Relaxed structures from a DFT study of an O vacancy near the interface of SiO2 on Si0.75Ge0.25(110) strained to Si

They can include metastable forms and reference structures, such as a clean host or a free molecule. Learned potentials proposed many of the starting structures, and made any amorphous part.

A periodic cell (Ge24H6O72Si128, charge +2), relaxed in r2SCAN:
230
Lattice="10.8886 0 0 0 11.5491 0 -0.1192 0.8476 31.2664" pbc="T T T"
Si 1.296 0.254 0.381
Si 1.419 4.057 0.465
Si 1.305 7.869 0.533
Si 2.764 2.119 0.623
Si 7.879 2.128 0.572
Si 2.733 6.008 0.615
Si 7.905 5.988 0.608
Si 2.588 9.846 0.575
Si 6.595 0.168 0.752
Si 6.582 4.071 0.785
Si 6.639 7.936 0.838
Si 7.899 9.839 0.972
Si 10.83 0.281 2.393
Si 9.416 2.163 2.405
Si 10.841 4.069 2.394
Si 9.426 5.975 2.433
Ge 10.845 7.889 2.523
Si 3.881 9.876 2.575
Si 9.516 9.886 2.581
Si 5.278 0.187 2.707
Si 3.923 2.103 2.663
Ge 5.271 4.063 2.733
Si 3.911 6.01 2.651
Ge 5.273 7.958 2.786
Si 8.085 2.164 4.412
Si 1.229 4.113 4.427
Si 8.117 5.997 4.447
Si 1.174 0.234 4.455
Si 6.71 0.259 4.553
Ge 2.565 2.141 4.586
Si 6.752 4.088 4.584
Si 2.603 6.005 4.577
Si 1.244 7.907 4.563
Si 6.747 7.916 4.632
Ge 2.589 9.866 4.573
Ge 8.106 9.872 4.58
Si 10.799 0.215 6.445
Ge 9.404 2.14 6.427
Ge 10.82 4.109 6.446
Si 9.437 6.053 6.413
Si 5.407 0.225 6.521
Ge 4.022 2.177 6.54
Si 5.415 4.112 6.515
Si 4.026 6.012 6.474
Si 10.812 7.944 6.51
Si 4.026 9.874 6.51
Si 9.465 9.858 6.545
Si 5.375 7.943 6.551
Ge 1.296 0.248 8.419
Si 8.088 2.166 8.436
Si 1.291 4.086 8.44
Ge 8.091 6.033 8.393
Si 1.295 7.972 8.44
Si 6.75 0.243 8.451
Si 2.658 2.195 8.493
Si 6.733 4.079 8.452
Ge 2.675 6.027 8.451
Si 6.711 7.982 8.495
Si 2.692 9.853 8.462
Si 8.103 9.874 8.472
Si 3.981 2.187 10.429
Si 9.461 2.174 10.364
Si -0.04 4.071 10.385
Ge 5.39 4.107 10.433
Ge 9.515 6.049 10.371
Si 4.048 6.07 10.406
Si -0.009 8.005 10.408
Si 4.005 9.851 10.433
Si 9.485 9.886 10.387
Ge 5.379 11.8 10.417
Si 10.827 11.805 10.409
Si 5.401 7.971 10.461
Si 8.121 2.187 12.309
Si 1.303 4.097 12.328
Ge 2.663 6.059 12.341
Si 1.327 11.801 12.335
Si 2.664 2.182 12.372
Si 6.767 4.09 12.389
Ge 8.118 6.05 12.366
Si 1.294 8.016 12.385
Si 6.727 7.991 12.422
Si 2.694 9.894 12.398
Ge 8.146 9.895 12.371
Si 6.76 11.831 12.376
Ge 9.514 2.224 14.248
Si 4.053 2.178 14.282
Si 5.424 4.078 14.32
Si 0.005 4.16 14.286
Ge 4.099 6.074 14.32
Si 9.524 6.071 14.288
Si -0.03 7.986 14.344
Ge 0.012 11.786 14.34
Si 5.415 11.831 14.307
Si 5.426 8.04 14.4
Si 4.028 9.925 14.375
Si 9.481 9.871 14.361
Si 1.465 4.123 16.145
Si 2.781 2.188 16.245
Ge 8.088 6.069 16.189
Si 6.757 11.84 16.243
Ge 8.205 2.206 16.28
Si 6.746 4.107 16.262
Si 2.747 6.056 16.269
Si 8.088 9.924 16.259
Si 1.362 11.867 16.331
Ge 1.317 7.991 16.357
Si 6.703 8.034 16.407
Si 2.723 9.941 16.377
Si 9.535 5.968 18.045
Si 0.205 4.22 18.07
Si 4.113 2.21 18.201
Si 9.682 2.354 18.193
Si 5.456 4.131 18.242
Si 4.063 6.024 18.216
Si 9.435 10.006 18.165
Si 5.461 11.836 18.207
Si 10.683 8.003 18.255
Si -0.007 11.841 18.274
Si 5.314 7.983 18.413
Si 4.019 10.002 18.391
O 8.597 5.549 19.344
H 3.183 2.189 19.371
O 8.668 2.792 19.426
O 1.067 4.362 19.49
O 6.469 11.818 19.522
O 6.404 4.119 19.604
O 3.116 6.034 19.564
O 8.554 10.169 19.563
O 0.872 11.605 19.657
O 3.142 10.279 19.78
Si 7.983 4.172 19.94
O 6.083 7.765 19.89
Si 1.936 5.362 20.428
Si 7.468 10.961 20.446
Si 0.304 7.941 20.538
Si 1.793 10.665 20.602
O 1.033 6.564 21.029
O 1.086 9.278 21.053
H 9.866 7.974 21.193
O 6.712 9.852 21.349
Si 6.189 8.331 21.391
O 8.293 4.23 21.507
O 8.125 11.969 21.529
O 2.566 4.526 21.654
O 2.002 11.466 21.995
O 4.788 8.396 22.206
O 7.131 7.419 22.369
O 3.211 2.118 22.579
O 5.037 4.023 22.589
Si 3.438 3.718 22.715
Si 7.796 0.899 23.025
Si 8.789 4.668 22.955
O 6.662 2.029 23.082
O 9.258 6.226 23.092
Si 2.175 1.026 23.156
O 10.057 3.799 23.429
O 0.818 1.774 23.632
Si 6.154 3.459 23.63
Si 8.2 7.348 23.579
O 9.162 1.336 23.724
Si 4.651 8.448 23.809
O 7.454 4.397 23.858
O 8.612 8.922 23.937
O 7.226 11.24 23.946
Si 10.312 2.373 24.142
O 3 4.088 24.245
O 3.408 9.379 24.19
H 0.527 9.661 24.15
O 4.301 6.944 24.32
O 2.733 11.841 24.501
O 6.019 9.046 24.555
Si 7.439 9.819 24.6
O 0.896 9.934 24.994
O 5.4 3.319 25.072
O 7.782 6.851 25.079
Si 2.464 10.348 25.066
Si 3.931 3.819 25.551
O 1.976 6.905 25.728
O 10.167 2.568 25.753
Si 3.589 6.688 25.756
O 10.234 7.104 26.115
O 3.993 5.237 26.338
Si 8.761 6.433 26.301
O 7.855 10.315 26.277
O 9.006 4.845 26.361
O 3.292 2.682 26.49
H 6.192 0.837 26.558
O 2.873 10.18 26.637
O 4.205 7.838 26.695
Si 0.79 6.934 26.824
Si 9.436 3.397 26.928
Si 6.519 11.107 27.171
O 5.357 10.074 27.286
Si 3.961 9.258 27.387
O 1.391 1.239 27.646
O 8.094 2.722 27.568
O 8.066 7.027 27.632
O 0.893 5.598 27.706
Si 8.876 10.623 27.8
Si 2.644 2.224 27.878
O 1.001 8.137 27.886
O 9.906 11.847 27.861
O 10.421 3.499 28.21
O 9.581 9.315 28.364
O 7.487 11.119 28.481
O 2.123 3.513 28.713
Si 0.444 12.015 28.683
O 3.717 1.39 28.769
Si 0.762 4.391 28.751
O 7.274 4.903 28.827
Si 7.4 3.307 28.921
O 3.749 8.903 28.942
Si 0.239 9.086 28.924
O 0.983 10.513 28.922
O 5.892 2.748 29.006
Si 7.329 6.498 28.965
O 5.833 7.125 29.058
Si 4.751 1.996 29.857
Si 4.685 7.939 29.866
O 0.359 1.148 30.164
O 8.262 2.907 30.246
O 0.501 4.888 30.267
O 8.229 6.904 30.263
O 0.21 8.557 30.445
O 3.709 6.904 30.632
H 3.433 10.699 30.72
O 5.461 12.375 30.718
O 3.933 2.982 30.837
H 5.537 4.98 30.894
O 5.437 8.944 30.879

A periodic cell (Ge24H6O72Si128, charge +2), relaxed in r2SCAN:
230
Lattice="10.8886 0 0 0 11.5491 0 -0.1192 0.8476 31.2664" pbc="T T T"
Si 1.522 4.109 0.53
Si 8.173 9.954 0.483
Si 7.942 2.168 0.574
Si 7.991 6.082 0.592
Si 6.67 0.195 0.74
Si 1.555 0.348 0.658
Si 2.949 2.233 0.744
Si 2.93 6.012 0.671
Si 1.548 7.883 0.661
Si 2.771 9.887 0.683
Si 6.703 4.147 0.823
Si 6.768 8.084 0.755
Si 9.518 2.211 2.403
Si 0.047 4.124 2.432
Si 9.524 6.039 2.428
Si 9.571 9.941 2.416
Si 0.044 0.31 2.498
Ge 0.052 7.957 2.532
Si 5.42 0.231 2.712
Si 4.101 6.057 2.69
Ge 5.475 8 2.739
Si 4.04 9.909 2.659
Si 4.105 2.18 2.75
Ge 5.457 4.112 2.806
Si 8.204 2.189 4.42
Si 1.325 4.169 4.449
Si 1.268 0.274 4.525
Si 8.246 6.047 4.459
Ge 8.246 9.903 4.465
Si 6.826 0.292 4.564
Ge 2.66 2.188 4.602
Si 2.712 6.055 4.56
Si 1.325 7.961 4.574
Si 6.868 7.966 4.635
Ge 2.696 9.896 4.604
Si 6.903 4.139 4.651
Ge 9.499 2.182 6.443
Si 9.532 6.1 6.436
Si 0.001 0.235 6.489
Si 5.501 0.251 6.516
Ge 0.026 4.144 6.459
Si 5.502 4.144 6.532
Si 4.107 6.058 6.475
Si 0.014 7.98 6.521
Si 5.477 7.973 6.54
Si 4.11 9.909 6.541
Si 9.534 9.899 6.495
Ge 4.106 2.213 6.556
Si 8.163 2.187 8.438
Ge 2.75 6.053 8.447
Ge 8.163 6.057 8.396
Si 8.181 9.895 8.441
Ge 1.362 0.28 8.459
Si 6.815 0.276 8.457
Si 2.737 2.215 8.503
Si 1.36 4.12 8.457
Si 6.799 4.114 8.472
Si 1.355 8.011 8.462
Si 6.775 8.018 8.501
Si 2.768 9.874 8.482
Si 4.031 2.213 10.449
Si 9.506 2.199 10.378
Si 0.016 4.083 10.39
Ge 5.445 4.122 10.441
Si 4.093 6.099 10.414
Ge 9.559 6.074 10.389
Si 0.041 8.019 10.421
Si 9.524 9.912 10.386
Si -0.01 11.817 10.429
Ge 5.438 11.811 10.423
Si 5.459 7.987 10.461
Si 4.049 9.878 10.459
Si 8.153 2.195 12.312
Si 1.333 4.114 12.34
Ge 2.7 6.065 12.342
Si 2.701 2.186 12.384
Si 6.792 4.109 12.408
Ge 8.154 6.055 12.376
Si 1.32 8.032 12.405
Si 6.755 8.007 12.429
Si 2.727 9.901 12.416
Ge 8.18 9.901 12.371
Si 1.353 11.817 12.358
Si 6.785 11.851 12.395
Si 4.061 2.182 14.304
Ge 9.522 2.232 14.257
Si 5.435 4.075 14.328
Si 0.021 4.156 14.288
Ge 4.105 6.08 14.334
Si 9.534 6.077 14.313
Si 5.432 11.827 14.324
Si -0.014 7.985 14.355
Si 5.444 8.036 14.395
Si 4.038 9.929 14.395
Si 9.489 9.88 14.377
Ge 0.027 11.786 14.352
Si 1.454 4.112 16.154
Ge 8.084 6.057 16.204
Si 2.78 2.174 16.264
Ge 8.209 2.199 16.282
Si 6.738 4.102 16.268
Si 2.727 6.044 16.264
Si 8.089 9.915 16.273
Si 6.758 11.839 16.261
Si 1.352 11.86 16.344
Ge 1.299 7.99 16.38
Si 6.697 8.03 16.398
Si 2.717 9.931 16.383
Si 0.19 4.203 18.081
Si 9.513 5.949 18.075
Si 4.107 2.188 18.22
Si 9.665 2.338 18.205
Si 5.435 4.116 18.24
Si 4.027 6.002 18.21
Si 9.403 9.986 18.205
Si 5.458 11.809 18.226
Si 10.656 7.983 18.271
Si -0.031 11.819 18.283
Si 5.288 7.954 18.378
Si 4.005 9.985 18.393
H 3.173 2.17 19.385
O 8.625 2.766 19.407
O 8.597 5.508 19.374
O 1.052 4.347 19.486
O 6.448 11.766 19.536
O 6.378 4.117 19.591
O 3.088 6.011 19.554
O 8.519 10.133 19.589
O 0.869 11.592 19.636
O 6.085 7.687 19.806
O 3.128 10.273 19.762
Si 7.951 4.138 19.966
Si 1.913 5.346 20.442
Si 7.41 10.887 20.498
Si 0.273 7.929 20.56
Si 1.781 10.653 20.602
O 1.002 6.548 21.019
O 1.078 9.259 21.009
H 9.834 7.966 21.198
Si 6.087 8.207 21.341
O 6.605 9.741 21.302
O 8.22 4.142 21.527
O 8.051 11.908 21.565
O 2.522 4.516 21.664
O 4.611 8.215 22.018
O 1.985 11.464 21.965
O 6.987 7.235 22.286
O 3.105 2.108 22.597
O 4.951 3.993 22.62
Si 3.356 3.697 22.756
Si 8.699 4.599 22.985
O 9.161 6.161 23.043
Si 7.681 0.835 23.073
O 6.578 2.005 23.085
Si 2.093 0.987 23.173
O 9.957 3.718 23.45
Si 8.08 7.287 23.497
O 0.706 1.691 23.619
Si 4.431 8.338 23.629
Si 6.058 3.414 23.67
O 8.406 8.876 23.694
O 9.026 1.281 23.82
O 7.357 4.362 23.882
O 7.018 11.161 23.861
O 3.195 9.293 23.989
Si 10.219 2.295 24.182
O 4.085 6.868 24.24
O 2.89 4.068 24.272
O 5.811 8.916 24.268
Si 7.218 9.701 24.474
O 2.678 11.789 24.489
H 0.347 9.229 24.791
O 0.768 10.09 24.82
Si 2.366 10.273 24.978
O 5.28 3.283 25.099
O 7.768 6.859 25.05
Si 3.817 3.804 25.585
O 10.172 2.558 25.792
Si 3.579 6.717 25.777
O 1.988 7.045 25.898
O 7.575 9.883 26.046
O 10.27 7.151 26.057
Si 8.791 6.484 26.249
O 9.043 4.89 26.288
O 3.914 5.238 26.345
O 3.128 2.685 26.521
O 2.832 10.016 26.518
O 4.379 7.852 26.598
H 6.768 12.243 26.614
Si 9.462 3.467 26.924
Si 0.748 7.103 26.928
Si 6.776 10.86 27.084
O 5.276 10.308 27.205
Si 4.054 9.285 27.282
O 8.131 2.797 27.575
O 8.176 7.052 27.629
O 1.223 1.334 27.883
O 0.854 5.858 27.938
O 0.808 8.417 27.857
Si 2.533 2.289 27.959
O 10.43 3.671 28.212
O 7.403 10.792 28.583
O 2.116 3.661 28.726
O 3.65 1.502 28.843
Si 0.756 4.53 28.825
O 3.821 8.885 28.846
Si 7.425 3.359 28.916
O 7.303 4.955 28.853
O 9.714 12.024 28.896
O 5.915 2.8 28.998
Si 7.429 6.548 28.955
O 5.947 7.196 29.065
Si 0.294 9.2 29.149
O 9.58 9.433 29.11
Si 0.434 12.145 29.085
O 1.029 10.643 29.226
Si 8.762 10.8 29.429
Si 4.766 8.001 29.822
Si 4.771 2.072 29.856
O 8.289 2.957 30.248
O 8.341 6.914 30.265
O 0.531 4.901 30.392
O 0.647 1.379 30.489
O 0.608 8.427 30.533
O 3.818 6.957 30.632
O 5.482 0.914 30.742
H 3.58 10.772 30.799
O 4.028 3.096 30.874
O 5.488 9.015 30.858
H 5.596 5.04 30.985

A periodic cell (Ge24H6O72Si128, charge +1, net moment 1 μB), relaxed in r2SCAN:
230
Lattice="10.8886 0 0 0 11.5491 0 -0.1192 0.8476 31.2664" pbc="T T T"
Si 1.521 4.11 0.536
Si 8.167 9.954 0.489
Si 7.938 2.17 0.581
Si 7.988 6.081 0.595
Si 6.668 0.195 0.744
Si 1.552 0.348 0.665
Si 2.942 2.234 0.75
Si 2.924 6.015 0.675
Si 1.545 7.883 0.666
Si 2.765 9.889 0.689
Si 6.7 4.146 0.827
Si 6.765 8.079 0.758
Si 9.515 2.21 2.408
Si 0.041 4.126 2.436
Si 9.521 6.037 2.43
Si 9.57 9.939 2.421
Si 0.037 0.314 2.501
Ge 0.046 7.959 2.533
Si 5.415 0.235 2.714
Si 4.098 6.055 2.692
Ge 5.469 8.005 2.739
Si 4.04 9.908 2.663
Si 4.104 2.179 2.751
Ge 5.449 4.117 2.81
Si 8.198 2.193 4.427
Si 1.267 0.273 4.528
Si 1.324 4.167 4.453
Si 8.24 6.05 4.463
Ge 8.24 9.908 4.468
Si 6.824 0.291 4.565
Ge 2.655 2.192 4.602
Si 6.901 4.137 4.649
Si 2.705 6.06 4.562
Si 1.323 7.96 4.576
Si 6.867 7.964 4.632
Ge 2.688 9.902 4.604
Ge 9.498 2.18 6.446
Si 9.531 6.098 6.436
Si -0.004 0.242 6.49
Si 5.495 0.256 6.516
Si 5.498 4.148 6.531
Ge 0.021 4.15 6.462
Si 4.106 6.057 6.473
Si 0.007 7.985 6.52
Si 5.472 7.978 6.536
Si 4.109 9.908 6.538
Si 9.534 9.899 6.495
Ge 4.104 2.212 6.556
Si 8.156 2.192 8.438
Ge 2.745 6.057 8.445
Ge 8.156 6.062 8.395
Si 8.176 9.9 8.438
Ge 1.363 0.277 8.457
Si 6.814 0.275 8.455
Si 2.732 2.22 8.502
Si 1.36 4.118 8.456
Si 6.796 4.113 8.47
Si 1.356 8.009 8.457
Si 6.773 8.016 8.496
Si 2.765 9.878 8.479
Si 4.03 2.211 10.444
Si 9.505 2.198 10.374
Si 0.012 4.089 10.387
Ge 5.44 4.128 10.438
Si 4.093 6.098 10.41
Ge 9.559 6.072 10.384
Si 0.038 8.023 10.414
Si 9.526 9.91 10.379
Si -0.014 11.822 10.423
Ge 5.433 11.817 10.419
Si 5.455 7.991 10.456
Si 4.052 9.875 10.453
Si 8.15 2.198 12.308
Si 1.332 4.112 12.336
Ge 2.695 6.07 12.336
Si 2.696 2.19 12.377
Si 6.793 4.106 12.401
Ge 8.152 6.058 12.373
Si 1.319 8.031 12.397
Si 6.756 8.004 12.422
Si 2.725 9.905 12.407
Ge 8.178 9.904 12.363
Si 1.354 11.815 12.35
Si 6.787 11.847 12.387
Si 4.062 2.18 14.294
Ge 9.525 2.228 14.25
Si 5.433 4.078 14.32
Si 0.019 4.158 14.283
Ge 4.105 6.078 14.326
Si 9.536 6.074 14.306
Si -0.017 7.988 14.348
Ge 0.025 11.787 14.342
Si 5.43 11.83 14.314
Si 5.44 8.039 14.387
Si 4.039 9.928 14.385
Si 9.49 9.877 14.367
Si 1.457 4.108 16.147
Ge 8.084 6.059 16.2
Si 2.779 2.174 16.253
Ge 8.207 2.199 16.274
Si 6.741 4.099 16.258
Si 2.727 6.044 16.257
Si 8.086 9.916 16.263
Si 6.758 11.836 16.252
Si 1.353 11.856 16.335
Ge 1.302 7.986 16.369
Si 6.697 8.027 16.389
Si 2.716 9.931 16.374
Si 0.189 4.2 18.069
Si 9.514 5.945 18.068
Si 4.109 2.187 18.207
Si 9.666 2.334 18.194
Si 5.437 4.115 18.227
Si 4.029 5.999 18.2
Si 9.402 9.983 18.192
Si 5.456 11.808 18.216
Si 10.656 7.982 18.26
Si -0.032 11.818 18.271
Si 5.286 7.952 18.367
Si 4.006 9.983 18.382
H 3.179 2.175 19.377
O 8.633 2.761 19.406
O 8.603 5.505 19.374
O 1.051 4.341 19.48
O 6.441 11.762 19.534
O 6.381 4.111 19.581
O 3.094 6.002 19.552
O 8.521 10.133 19.582
O 0.865 11.588 19.631
O 6.082 7.683 19.802
O 3.13 10.273 19.758
Si 7.953 4.133 19.955
Si 1.912 5.342 20.43
Si 0.274 7.925 20.544
Si 7.409 10.883 20.488
Si 1.779 10.649 20.591
O 1.005 6.545 21.012
O 1.08 9.253 21.003
H 9.838 7.961 21.192
Si 6.088 8.204 21.332
O 6.61 9.735 21.3
O 8.209 4.137 21.522
O 8.046 11.903 21.562
O 2.515 4.512 21.66
O 4.614 8.214 22.017
O 1.978 11.458 21.96
O 6.984 7.231 22.284
O 3.095 2.104 22.596
O 4.944 3.986 22.617
Si 3.347 3.693 22.75
Si 8.691 4.593 22.977
O 9.156 6.153 23.04
Si 7.675 0.827 23.068
O 6.57 1.997 23.086
Si 2.084 0.98 23.166
O 9.948 3.71 23.445
Si 8.077 7.281 23.493
O 0.697 1.684 23.618
Si 4.432 8.334 23.626
Si 6.051 3.408 23.666
O 8.406 8.869 23.692
O 9.018 1.274 23.819
O 7.35 4.355 23.878
O 7.013 11.153 23.857
O 3.199 9.291 23.987
Si 10.21 2.289 24.181
O 4.08 6.864 24.237
O 2.884 4.064 24.267
O 5.811 8.908 24.271
Si 7.218 9.695 24.473
O 2.67 11.784 24.484
H 0.353 9.213 24.792
O 0.769 10.076 24.818
O 7.765 6.853 25.047
Si 2.366 10.267 24.977
O 5.273 3.279 25.096
Si 3.808 3.799 25.581
O 10.164 2.555 25.79
Si 3.572 6.714 25.774
O 1.981 7.045 25.896
O 7.579 9.88 26.043
O 10.264 7.15 26.055
Si 8.787 6.481 26.25
O 9.041 4.887 26.287
O 3.905 5.234 26.34
O 3.12 2.68 26.516
O 2.833 10.013 26.516
O 4.374 7.847 26.594
H 6.769 12.237 26.609
Si 9.457 3.464 26.927
Si 0.742 7.102 26.929
Si 6.779 10.855 27.084
O 5.279 10.3 27.196
Si 4.055 9.28 27.282
O 8.127 2.794 27.576
O 8.17 7.05 27.628
O 1.217 1.334 27.883
O 0.848 5.854 27.932
O 0.803 8.416 27.856
Si 2.529 2.287 27.959
O 10.428 3.669 28.211
O 7.403 10.79 28.581
O 2.115 3.663 28.717
O 3.649 1.502 28.838
Si 0.753 4.529 28.828
O 7.298 4.953 28.84
O 3.822 8.882 28.843
Si 7.418 3.357 28.92
O 9.71 12.023 28.899
O 5.908 2.801 28.994
Si 7.424 6.545 28.958
O 5.942 7.193 29.061
O 9.576 9.434 29.106
Si 0.43 12.145 29.088
Si 0.289 9.2 29.151
O 1.026 10.643 29.217
Si 8.758 10.799 29.44
Si 4.763 7.998 29.827
Si 4.765 2.072 29.859
O 8.283 2.957 30.249
O 8.338 6.907 30.263
O 0.531 4.902 30.39
O 0.647 1.38 30.488
O 0.605 8.431 30.532
O 3.812 6.956 30.63
O 5.481 0.917 30.74
H 3.57 10.77 30.801
O 4.016 3.096 30.869
O 5.488 9.015 30.854
H 5.597 5.042 30.985

A periodic cell (Ge24H6O72Si128, charge +1, net moment 1 μB), relaxed in r2SCAN:
230
Lattice="10.8886 0 0 0 11.5491 0 -0.1192 0.8476 31.2664" pbc="T T T"
Si 1.303 0.252 0.41
Si 1.434 4.056 0.481
Si 2.771 2.115 0.641
Si 7.872 2.111 0.584
Si 2.746 6.011 0.63
Si 7.9 6.002 0.615
Si 1.312 7.864 0.551
Si 2.595 9.843 0.596
Si 6.624 0.125 0.759
Si 6.596 4.07 0.795
Si 6.679 7.978 0.831
Si 8.044 9.841 0.752
Si 10.824 0.264 2.409
Si 9.424 2.158 2.407
Si 10.844 4.068 2.404
Si 9.434 5.971 2.43
Ge 10.837 7.903 2.527
Si 3.896 9.869 2.592
Si 9.488 9.882 2.551
Si 5.294 0.189 2.683
Si 3.935 2.094 2.676
Ge 5.273 4.063 2.735
Si 3.928 6.019 2.661
Ge 5.308 7.957 2.75
Si 8.084 2.157 4.412
Si 1.232 4.113 4.437
Si 8.118 5.999 4.444
Si 1.174 0.232 4.464
Si 6.713 0.247 4.546
Ge 8.128 9.87 4.549
Ge 2.56 2.148 4.583
Si 6.758 4.086 4.583
Si 2.604 6.009 4.572
Si 1.244 7.909 4.562
Si 6.756 7.919 4.621
Ge 2.59 9.869 4.57
Si 10.794 0.217 6.447
Ge 9.403 2.141 6.428
Ge 10.815 4.117 6.446
Si 9.436 6.054 6.413
Si 5.409 0.227 6.51
Ge 4.024 2.175 6.537
Si 5.415 4.113 6.511
Si 4.03 6.014 6.469
Si 5.383 7.946 6.535
Si 10.805 7.95 6.503
Si 4.028 9.872 6.508
Si 9.456 9.862 6.535
Ge 1.296 0.249 8.418
Si 6.748 0.245 8.445
Si 8.085 2.169 8.433
Si 1.29 4.087 8.437
Si 6.732 4.081 8.45
Ge 2.674 6.031 8.443
Ge 8.083 6.041 8.387
Si 1.291 7.976 8.434
Si 2.658 2.199 8.487
Si 6.707 7.987 8.491
Si 2.692 9.856 8.456
Si 8.105 9.879 8.465
Si 3.978 2.192 10.426
Si 9.457 2.177 10.363
Ge 5.387 4.114 10.427
Si 10.846 4.076 10.38
Si 4.044 6.075 10.401
Ge 9.511 6.052 10.365
Si -0.013 8.009 10.402
Si 4.001 9.854 10.431
Si 9.482 9.891 10.383
Ge 5.375 11.805 10.412
Si 10.825 11.81 10.405
Si 5.398 7.978 10.455
Si 8.116 2.193 12.305
Si 1.298 4.101 12.326
Ge 2.659 6.064 12.335
Si 1.323 11.805 12.333
Si 2.66 2.188 12.368
Si 6.762 4.095 12.386
Ge 8.115 6.055 12.361
Si 1.288 8.02 12.381
Si 6.723 7.995 12.418
Si 2.69 9.9 12.395
Ge 8.143 9.9 12.366
Si 6.755 11.835 12.372
Ge 9.51 2.228 14.246
Si 4.048 2.183 14.279
Si 5.42 4.084 14.317
Si 0.001 4.165 14.284
Ge 4.093 6.079 14.317
Si 9.519 6.076 14.286
Si -0.035 7.991 14.34
Ge 0.008 11.791 14.338
Si 5.411 11.835 14.304
Si 5.422 8.044 14.397
Si 4.024 9.929 14.373
Si 9.476 9.876 14.359
Si 1.46 4.127 16.146
Si 2.777 2.192 16.243
Ge 8.084 6.073 16.189
Si 6.751 11.844 16.243
Ge 8.201 2.21 16.278
Si 6.74 4.111 16.26
Si 2.743 6.061 16.269
Si 8.084 9.928 16.259
Si 1.357 11.871 16.331
Ge 1.313 7.995 16.354
Si 6.697 8.038 16.405
Si 2.719 9.945 16.377
Si 9.529 5.97 18.046
Si 0.201 4.222 18.07
Si 4.109 2.214 18.199
Si 9.676 2.356 18.191
Si 5.454 4.134 18.24
Si 4.059 6.027 18.217
Si 9.43 10.009 18.164
Si 5.458 11.838 18.207
Si 10.678 8.005 18.254
Si -0.011 11.844 18.272
Si 5.31 7.986 18.413
Si 4.015 10.004 18.392
H 3.182 2.194 19.372
O 8.665 2.793 19.429
O 8.597 5.55 19.35
O 1.061 4.363 19.493
O 6.464 11.821 19.526
O 6.401 4.122 19.605
O 3.115 6.031 19.57
O 8.552 10.174 19.566
O 0.864 11.606 19.659
O 3.137 10.282 19.783
Si 7.98 4.173 19.942
O 6.083 7.764 19.891
Si 1.932 5.361 20.429
Si 7.463 10.963 20.447
Si 0.298 7.941 20.535
Si 1.786 10.666 20.602
O 1.03 6.566 21.03
O 1.08 9.277 21.053
H 9.864 7.973 21.197
O 6.707 9.852 21.347
Si 6.191 8.328 21.392
O 8.287 4.226 21.51
O 8.119 11.969 21.533
O 2.558 4.526 21.659
O 1.994 11.464 21.998
O 4.791 8.386 22.208
O 7.138 7.419 22.367
O 3.197 2.116 22.581
O 5.028 4.015 22.591
Si 3.428 3.715 22.72
Si 7.788 0.891 23.033
Si 8.782 4.662 22.959
O 6.653 2.021 23.091
O 9.256 6.219 23.095
Si 2.165 1.021 23.162
O 10.047 3.789 23.433
O 0.807 1.766 23.637
Si 6.144 3.453 23.635
Si 8.201 7.345 23.584
O 9.152 1.329 23.736
Si 4.654 8.44 23.813
O 7.444 4.392 23.858
O 8.614 8.917 23.942
O 7.218 11.226 23.943
H 0.542 9.64 24.123
Si 10.303 2.366 24.153
O 2.992 4.084 24.25
O 3.416 9.381 24.186
O 4.294 6.937 24.32
O 2.729 11.836 24.503
O 6.024 9.031 24.555
Si 7.442 9.812 24.613
O 0.896 9.925 24.97
O 5.39 3.315 25.075
O 7.783 6.843 25.081
Si 2.463 10.34 25.064
Si 3.921 3.813 25.559
O 1.974 6.907 25.733
O 10.164 2.562 25.762
Si 3.586 6.688 25.761
O 10.235 7.095 26.114
O 3.987 5.234 26.34
Si 8.761 6.426 26.309
O 7.852 10.312 26.277
O 9.007 4.838 26.358
H 6.205 0.845 26.548
O 3.283 2.674 26.493
O 2.859 10.164 26.635
O 4.211 7.84 26.689
Si 0.788 6.934 26.832
Si 9.435 3.395 26.942
Si 6.519 11.112 27.161
O 5.345 10.091 27.256
Si 3.962 9.258 27.389
O 8.097 2.717 27.578
O 8.068 7.024 27.635
O 1.391 1.235 27.66
O 0.897 5.598 27.712
Si 8.875 10.628 27.837
Si 2.646 2.218 27.892
O 0.993 8.143 27.884
O 9.903 11.852 27.89
O 10.427 3.504 28.215
O 9.579 9.312 28.377
O 7.472 11.121 28.479
O 2.128 3.515 28.712
Si 0.448 12.015 28.709
O 3.726 1.387 28.771
Si 0.769 4.393 28.764
O 7.272 4.899 28.811
Si 7.399 3.305 28.934
O 3.763 8.903 28.94
Si 0.24 9.082 28.94
O 0.982 10.51 28.93
O 5.891 2.746 29.009
Si 7.332 6.493 28.974
O 5.837 7.122 29.056
Si 4.76 1.985 29.871
Si 4.701 7.946 29.878
O 0.374 1.153 30.181
O 8.267 2.913 30.253
O 0.514 4.891 30.276
O 8.24 6.888 30.264
O 0.225 8.54 30.452
O 3.719 6.916 30.64
H 3.433 10.698 30.733
O 5.476 12.364 30.716
O 3.932 2.97 30.841
H 5.546 4.974 30.907
O 5.463 8.958 30.866
